Relaxed structures from a DFT study of the asymmetric 27.8° grain boundary (2 -8 7)/(-10 4 1) (Σ13) in L12 Ni3Si

They can include metastable forms and reference structures, such as a clean host or a free molecule. Learned potentials proposed many of the starting structures, and made any amorphous part.

A form of the boundary (288 Ni and 96 Si atoms), relaxed in r2SCAN:
384
Lattice="10.3924 0 -0.0042 3.4641 12.4901 0.0024 0.5187 -0.2832 31.1301" pbc="T T T"
Ni 5.196 0 0
Ni 6.928 6.245 0
Ni 7.497 0.803 0.15
Si 9.239 7.045 0.183
Ni 9.795 1.626 0.367
Ni 11.567 7.861 0.359
Si 3.465 8.646 0.45
Ni 1.717 2.401 0.456
Ni 4.042 3.207 0.626
Ni 5.79 9.455 0.652
Ni 6.356 4.004 0.801
Si 8.082 10.249 0.796
Ni 8.678 4.791 0.964
Ni 10.393 11.05 0.955
Ni 1.13 0.148 1.239
Ni 10.993 5.605 1.187
Ni 2.907 6.386 1.207
Si 12.692 11.853 1.153
Si 3.459 0.961 1.433
Ni 5.198 7.211 1.418
Ni 5.782 1.764 1.617
Ni 7.501 7.992 1.619
Si 8.08 2.564 1.758
Ni 9.8 8.812 1.768
Ni 10.423 3.373 1.98
Si 2.31 4.148 2.05
Ni 12.094 9.634 1.988
Ni 4 10.411 2.027
Ni 4.621 4.973 2.224
Ni 6.312 11.208 2.295
Si 6.933 5.76 2.395
Ni 8.632 12.002 2.357
Ni 7.499 0.285 2.575
Ni 9.226 6.565 2.573
Si 11.545 7.383 2.746
Ni 9.802 1.115 2.751
Ni 3.43 8.148 2.814
Ni 1.73 1.859 2.852
Ni 4.023 2.731 3.017
Si 5.79 8.961 3.026
Ni 6.315 3.541 3.232
Ni 8.055 9.751 3.207
Ni 8.642 4.318 3.352
Si 10.412 10.555 3.368
Ni 10.913 5.169 3.637
Ni 2.841 5.922 3.589
Ni 12.735 11.373 3.633
Si 4.609 12.154 3.652
Ni 5.218 6.758 3.794
Ni 3.488 0.502 3.856
Si 5.754 1.293 4.028
Ni 8.006 2.092 4.123
Ni 7.54 7.5 4.074
Ni 9.869 8.327 4.155
Si 10.391 2.884 4.359
Ni 2.219 3.64 4.405
Ni 4.133 9.859 4.361
Ni 12.216 9.133 4.454
Si 4.632 4.491 4.61
Ni 8.726 11.547 4.692
Ni 6.967 5.286 4.827
Ni 6.399 10.79 4.776
Si 9.238 6.073 5.005
Ni 10.956 12.345 5.006
Ni 9.754 0.768 5.166
Ni 11.59 6.93 5.241
Si 3.483 7.63 5.175
Ni 1.7 1.392 5.282
Ni 4.026 2.33 5.434
Ni 5.831 8.555 5.496
Si 8.068 9.223 5.53
Ni 6.34 3.055 5.736
Ni 8.722 3.777 5.739
Ni 10.428 10.075 5.772
Ni 2.912 5.344 5.891
Ni 4.376 11.603 5.946
Ni 11.009 4.638 6.12
Ni 5.185 6.27 6.125
Si 12.53 10.917 6.145
Si 3.493 0.052 6.223
Ni 5.64 0.834 6.449
Si 8.017 1.586 6.451
Ni 9.684 7.858 6.532
Ni 7.366 7.119 6.645
Ni 3.894 9.353 6.708
Si 2.332 3.074 6.778
Ni 8.545 10.895 6.913
Ni 10.483 2.427 6.962
Ni 4.562 4.181 7.142
Si 6.95 4.775 7.114
Ni 11.996 8.709 7.119
Ni 9.062 5.606 7.315
Ni 6.095 10.476 7.302
Ni 9.752 0.19 7.54
Si 11.409 6.447 7.513
Ni 3.358 6.99 7.495
Ni 10.716 12.003 7.494
Ni 1.798 0.607 7.584
Ni 4.099 2.014 7.934
Si 5.611 8.171 7.858
Ni 8.41 3.227 8.072
Ni 2.354 4.82 8.211
Ni 10.055 9.655 8.247
Si 4.098 11.03 8.428
Ni 5.75 5.996 8.502
Ni 7.639 12.211 8.553
Ni 6.078 3.446 8.799
Si 7.783 9.804 8.78
Si 8.253 1.029 8.924
Ni 9.904 7.276 8.917
Ni 12.184 10.761 8.918
Ni 1.887 2.486 8.977
Ni 10.382 4.615 8.96
Ni 3.557 8.763 8.979
Ni 7.529 7.596 9.248
Ni 6.018 1.075 9.343
Si 3.735 6.109 9.55
Ni 10.013 2.34 9.597
Si 11.711 8.636 9.631
Ni 3.826 3.738 9.749
Ni 7.867 5.086 9.667
Ni 5.634 9.849 9.716
Si 9.696 11.326 9.777
Ni 5.573 12.312 9.764
Ni 11.842 6.268 10.043
Ni 10.075 -0.017 10.073
Si 3.747 1.4 10.191
Ni 5.35 7.544 10.314
Ni 7.726 2.647 10.437
Ni 9.26 9.032 10.464
Si 1.445 3.929 10.657
Ni 7.476 11.131 10.723
Ni 5.528 5.113 10.769
Ni 3.235 10.18 10.774
Ni 7.765 0.158 10.926
Si 9.447 6.369 10.916
Ni 1.286 1.55 11.137
Ni 3.078 7.757 11.138
Ni 5.456 2.706 11.203
Ni 9.516 4.05 11.283
Ni 11.226 10.27 11.312
Si 7.139 8.916 11.351
Ni 3.138 5.306 11.603
Ni 7.226 6.6 11.606
Ni 5.473 0.312 11.677
Si 4.836 11.525 11.713
Ni 11.122 7.861 11.761
Si 9.48 1.638 11.878
Ni 3.141 2.895 11.989
Si 7.194 4.2 12.149
Ni 4.927 9.143 12.062
Ni 3.126 0.458 12.317
Ni 11.202 5.492 12.349
Ni 9.011 10.459 12.404
Ni 12.917 11.771 12.408
Si 4.87 6.729 12.51
Ni 7.185 1.779 12.674
Ni 8.908 8.029 12.696
Ni 11.239 3.112 12.891
Si 12.947 9.321 12.87
Ni 4.868 4.311 12.988
Ni 6.633 10.592 13.021
Ni 8.897 5.624 13.121
Si 10.654 11.892 13.193
Ni 2.495 6.943 13.339
Ni 0.851 0.68 13.358
Si 4.889 1.94 13.437
Ni 6.606 8.152 13.509
Ni 8.911 3.237 13.583
Ni 10.748 9.39 13.627
Si 2.565 4.505 13.809
Ni 4.287 10.74 13.832
Ni 6.6 5.775 13.906
Ni 8.262 12.146 13.968
Si 10.634 7.072 14.138
Ni 8.917 0.853 14.152
Ni 2.649 2.049 14.235
Ni 4.283 8.335 14.272
Ni 6.607 3.39 14.425
Si 8.329 9.603 14.471
Ni 10.601 4.707 14.608
Ni 12.375 10.918 14.64
Ni 4.288 5.942 14.724
Si 6.03 12.19 14.758
Ni 6.605 0.994 14.938
Ni 8.33 7.193 14.948
Si 10.642 2.285 15.071
Ni 4.302 3.546 15.248
Ni 12.404 8.525 15.167
Ni 6.019 9.754 15.257
Ni 10.034 11.046 15.314
Si 8.334 4.833 15.389
Ni 10.645 -0.137 15.561
Ni 12.378 6.108 15.561
Si 6.041 7.373 15.739
Ni 4.341 1.161 15.814
Ni 8.356 2.453 15.871
Ni 10.073 8.661 15.881
Ni 1.971 3.682 15.961
Si 3.733 9.922 16.057
Ni 6.045 5.014 16.18
Ni 7.77 11.213 16.19
Si 8.345 0.017 16.37
Ni 10.088 6.265 16.404
Ni 2 1.289 16.488
Ni 3.774 7.5 16.52
Si 6.046 2.604 16.658
Ni 7.768 8.817 16.703
Ni 10.092 3.872 16.856
Ni 11.726 10.158 16.893
Si 3.741 5.135 16.991
Ni 5.458 11.354 16.976
Ni 6.113 0.06 17.16
Ni 7.775 6.431 17.222
Ni 10.089 1.467 17.296
Si 11.81 7.702 17.319
Ni 3.627 2.817 17.502
Ni 5.464 8.97 17.546
Ni 7.769 4.055 17.619
Si 9.486 10.267 17.691
Ni 11.88 5.264 17.789
Ni 13.525 11.527 17.77
Si 3.721 0.315 17.935
Ni 5.478 6.583 18.007
Ni 7.742 1.615 18.108
Ni 9.508 7.896 18.14
Ni 3.136 9.095 18.237
Si 1.428 2.886 18.259
Ni 5.468 4.178 18.432
Ni 7.19 10.428 18.455
Si 9.506 5.478 18.618
Ni 1.458 0.436 18.721
Ni 5.364 1.748 18.724
Ni 3.173 6.714 18.779
Ni 11.249 11.749 18.811
Si 7.181 8.007 18.979
Ni 9.448 3.064 19.067
Ni 11.235 9.312 19.14
Si 4.895 10.569 19.25
Si 9.539 0.682 19.415
Ni 3.253 4.346 19.368
Ni 7.149 5.607 19.522
Ni 11.237 6.901 19.525
Ni 8.902 11.895 19.451
Ni 3.15 1.937 19.816
Si 7.237 3.291 19.777
Ni 4.859 8.157 19.845
Ni 8.919 9.501 19.925
Ni 11.297 4.45 19.991
Ni 13.089 10.657 19.991
Si 4.928 5.838 20.212
Ni 6.61 12.049 20.202
Ni 6.899 1.076 20.405
Ni 11.14 2.027 20.354
Ni 8.847 7.094 20.359
Si 12.93 8.278 20.471
Ni 5.115 3.175 20.665
Ni 6.65 9.559 20.691
Ni 9.025 4.663 20.814
Si 10.628 10.807 20.937
Ni 2.534 5.939 21.085
Ni 4.3 12.223 21.055
Ni 8.802 -0.105 21.364
Si 4.679 0.881 21.351
Ni 8.741 2.357 21.412
Ni 10.549 8.468 21.379
Si 2.664 3.571 21.497
Ni 6.508 7.121 21.461
Ni 4.362 9.867 21.531
Si 10.641 6.098 21.579
Ni 8.357 11.132 21.785
Ni 6.847 4.611 21.881
Ni 10.818 3.444 22.15
Ni 2.191 1.446 22.21
Ni 4.471 4.931 22.211
Ni 3.993 7.592 22.168
Ni 12.488 9.721 22.151
Si 6.122 11.178 22.204
Si 6.592 2.403 22.348
Ni 8.297 8.761 22.329
Ni 6.737 -0.004 22.575
Ni 8.625 6.211 22.626
Si 10.277 1.176 22.701
Ni 4.32 2.552 22.881
Ni 12.022 7.387 22.917
Ni 5.965 8.98 23.057
Ni 10.276 10.193 23.194
Si 8.764 4.036 23.27
Ni 12.577 11.6 23.545
Ni 3.659 0.204 23.634
Ni 11.017 5.217 23.634
Si 2.966 5.76 23.615
Ni 4.624 12.017 23.589
Ni 8.28 1.731 23.826
Ni 5.313 6.601 23.814
Ni 2.379 3.498 24.009
Si 7.426 7.432 24.014
Ni 9.813 8.026 23.986
Ni 5.83 1.312 24.215
Ni 3.893 9.78 24.166
Ni 10.481 2.854 24.42
Si 12.043 9.133 24.351
Ni 7.009 5.088 24.484
Ni 4.691 4.349 24.596
Si 6.358 10.621 24.677
Ni 8.736 11.372 24.679
Si 10.883 12.155 24.905
Si 1.845 1.29 24.984
Ni 9.19 5.937 25.003
Ni 3.366 7.569 25.008
Ni 9.999 0.604 25.182
Ni 11.464 6.863 25.237
Ni 3.947 2.132 25.356
Ni 5.653 8.43 25.389
Ni 8.035 9.152 25.392
Si 6.307 2.983 25.598
Ni 8.545 3.652 25.632
Ni 10.349 9.877 25.694
Ni 12.676 10.815 25.846
Ni 2.785 5.277 25.887
Si 10.892 4.577 25.953
Ni 4.621 11.439 25.962
Ni 3.419 -0.138 26.122
Si 5.137 6.134 26.123
Ni 7.409 6.921 26.301
Ni 5.649 0.66 26.436
Ni 7.977 1.417 26.353
Si 9.743 7.716 26.519
Ni 2.159 3.074 26.674
Ni 12.156 8.567 26.723
Ni 10.242 2.348 26.767
Si 3.984 9.323 26.77
Ni 4.506 3.88 26.973
Ni 6.369 10.115 27.005
Ni 6.835 4.707 27.055
Si 8.621 10.914 27.101
Ni 9.157 5.449 27.334
Ni 10.888 11.705 27.272
Si 9.766 0.053 27.476
Ni 1.641 0.834 27.496
Ni 11.535 6.285 27.539
Ni 3.463 7.038 27.491
Si 3.963 1.652 27.76
Ni 5.733 7.889 27.776
Ni 6.32 2.456 27.921
Ni 8.061 8.666 27.896
Si 8.585 3.246 28.102
Ni 10.353 9.476 28.111
Ni 10.946 4.059 28.315
Ni 12.645 10.348 28.276
Si 2.83 4.824 28.382
Ni 4.573 11.092 28.377
Ni 5.149 5.642 28.555
Ni 6.876 11.922 28.554
Si 7.442 6.447 28.733
Ni 5.743 0.205 28.771
Ni 8.063 0.999 28.833
Ni 9.754 7.234 28.904
Ni 10.375 1.796 29.101
Ni 2.282 2.573 29.14
Si 12.065 8.058 29.078
Ni 3.952 8.834 29.148
Ni 4.575 3.395 29.36
Si 6.295 9.643 29.371
Ni 6.875 4.215 29.509
Ni 8.593 10.443 29.511
Ni 9.177 4.996 29.71
Si 10.916 11.246 29.695
Ni 11.468 5.821 29.921
Ni 3.382 6.602 29.941
Ni 13.245 12.059 29.889
Si 1.683 0.354 29.975
Ni 3.982 1.157 30.173
Ni 5.697 7.415 30.164
Si 6.293 1.958 30.332
Ni 8.019 8.203 30.327
Ni 8.586 2.752 30.477
Ni 10.334 9 30.503
Si 10.91 3.561 30.679
Ni 12.658 9.805 30.672
Ni 2.808 4.346 30.769
Ni 4.58 10.581 30.762
Si 5.137 5.162 30.945
Ni 6.878 11.404 30.979
